Relaxed structures: R-3m PdCoO2(01-12) on Pm-3m NbO(110)

3 cells of PdCoO2(01-12) on 2 of NbO(110), with [01-1-1] along [1-10]; the film is strained by −0.4% and −3.0% in the plane and +1.7% along its normal. The learned potential PET-MAD placed the film on the substrate, for up to three pairs of terminations. DFT then relaxed up to 6 Å on each side of the interface, with the rest of the substrate held and the rest of the film rigid, and the same atoms of each slab alone.

The interface (15 Co, 24 Nb, 54 O and 15 Pd atoms), relaxed in r2SCAN+rVV10:
108
Lattice="0 5.9516 0 -8.4168 0 0 0 0 38.4" pbc="T T F"
O -4.218 1.115 7.404
O -0.009 1.115 7.404
Nb -6.318 1.368 7.829
Nb -2.109 1.368 7.829
O -6.324 2.928 8.991
O -2.116 2.928 8.991
Nb -4.211 0.096 9.154
Nb -0.003 0.096 9.154
O -4.216 4.314 10.306
O -0.008 4.314 10.306
Nb -6.32 4.387 10.436
Nb -2.111 4.387 10.436
Nb -6.317 1.416 10.473
Nb -2.108 1.416 10.473
O -4.211 1.402 10.652
O -0.002 1.402 10.652
Nb -8.413 3.01 11.997
Nb -4.205 3.01 11.997
O -6.319 5.912 11.978
O -2.11 5.912 11.978
Nb -6.313 1.488 13.477
O -4.208 1.488 13.477
Nb -2.104 1.488 13.477
O 0 1.488 13.477
Nb -6.313 4.464 13.477
O -4.208 4.464 13.477
Nb -2.104 4.464 13.477
O 0 4.464 13.477
O -6.293 2.983 14.924
O -2.1 2.966 14.929
Nb -8.401 0.006 14.995
Nb -4.21 5.942 14.983
O -0.01 4.396 16.337
Nb -6.33 1.497 16.385
Nb -2.093 1.472 16.43
O -4.214 4.362 16.431
O -4.209 1.466 16.463
Nb -6.332 4.428 16.463
Nb -2.11 4.389 16.469
O -8.408 1.496 16.558
O -2.166 0.034 17.786
O -6.174 0.052 17.759
Nb -4.233 2.948 18.011
Nb -8.354 3.101 18.138
O -0.045 4.991 18.908
O -4.282 4.56 19.253
Nb -2.149 4.711 19.302
Nb -6.556 5.104 19.447
O -2.725 2.543 19.685
O -5.26 2.284 19.823
O -8.168 2.109 19.857
Co -6.759 3.162 20.629
Co -1.13 3.13 20.714
Co -4.037 3.385 20.766
Pd -2.493 0.665 20.945
Pd -8.161 0.309 21.046
Pd -5.299 0.542 21.016
O -8.157 4.16 21.446
O -2.51 4.356 21.404
O -5.48 4.324 21.478
O -3.962 2.623 22.581
O -6.767 2.554 22.722
O -1.169 2.568 22.711
Pd -3.948 0.752 23.32
Co -8.169 3.647 23.265
Co -5.391 3.684 23.263
Co -2.557 3.696 23.252
Pd -6.765 0.722 23.371
Pd -1.171 0.727 23.373
O -6.779 4.766 23.873
O -3.969 4.797 23.858
O -1.157 4.769 23.867
O -8.178 3.141 25.098
O -5.363 3.141 25.085
O -2.57 3.145 25.07
Pd -8.176 1.265 25.675
Pd -5.371 1.265 25.675
Pd -2.565 1.265 25.675
Co -6.774 4.241 25.675
Co -3.968 4.241 25.675
Co -1.162 4.241 25.675
O -8.175 5.338 26.252
O -5.37 5.338 26.252
O -2.564 5.338 26.252
O -6.773 3.708 27.484
O -3.967 3.708 27.484
O -1.162 3.708 27.484
Pd -6.772 1.828 28.05
Pd -3.967 1.828 28.05
Pd -1.161 1.828 28.05
Co -8.177 4.801 28.074
Co -5.371 4.801 28.074
Co -2.565 4.801 28.074
O -6.773 5.896 28.636
O -3.967 5.896 28.636
O -1.162 5.896 28.636
O -8.175 4.293 29.91
O -5.37 4.293 29.91
O -2.564 4.293 29.91
Pd -8.174 2.364 30.395
Pd -5.369 2.364 30.395
Pd -2.563 2.364 30.395
Co -6.773 5.468 30.433
Co -3.967 5.468 30.433
Co -1.162 5.468 30.433
O -8.176 0.517 31.037
O -5.37 0.517 31.037
O -2.565 0.517 31.037

The strained slab of R-3m PdCoO2(01-12) alone (15 Co, 30 O and 15 Pd atoms), relaxed in r2SCAN+rVV10:
60
Lattice="0 5.9516 0 -8.4168 0 0 0 0 24" pbc="T T F"
O -8.179 1.937 6.648
O -5.373 1.937 6.648
O -2.568 1.936 6.648
Co -6.776 2.949 7.242
Co -3.971 2.949 7.243
Co -1.165 2.949 7.242
Pd -8.179 0.084 7.266
Pd -5.374 0.084 7.265
Pd -2.568 0.084 7.265
O -8.179 4.116 7.78
O -5.373 4.116 7.78
O -2.568 4.116 7.78
O -6.776 2.508 9.04
O -3.971 2.508 9.04
O -1.165 2.508 9.04
Pd -6.776 0.632 9.619
Pd -3.971 0.632 9.619
Pd -1.165 0.632 9.619
Co -8.179 3.608 9.6
Co -5.373 3.608 9.6
Co -2.568 3.608 9.6
O -6.776 4.706 10.187
O -3.971 4.706 10.187
O -1.165 4.706 10.187
O -8.179 3.074 11.423
O -5.374 3.074 11.423
O -2.568 3.074 11.423
Pd -8.179 1.195 12.001
Pd -5.374 1.195 12.001
Pd -2.568 1.195 12.001
Co -6.777 4.172 12.001
Co -3.971 4.172 12.001
Co -1.165 4.172 12.001
O -8.178 5.269 12.578
O -5.373 5.269 12.578
O -2.567 5.269 12.578
O -6.776 3.639 13.81
O -3.97 3.639 13.81
O -1.165 3.639 13.81
Pd -6.775 1.758 14.376
Pd -3.97 1.758 14.376
Pd -1.164 1.758 14.376
Co -8.18 4.732 14.4
Co -5.374 4.732 14.4
Co -2.568 4.732 14.4
O -6.776 5.827 14.962
O -3.97 5.827 14.962
O -1.165 5.827 14.962
O -8.178 4.224 16.236
O -5.373 4.224 16.236
O -2.567 4.224 16.236
Pd -8.177 2.295 16.721
Pd -5.372 2.295 16.721
Pd -2.566 2.295 16.721
Co -6.776 5.399 16.759
Co -3.97 5.399 16.759
Co -1.165 5.399 16.759
O -8.179 0.448 17.363
O -5.373 0.448 17.363
O -2.568 0.448 17.363
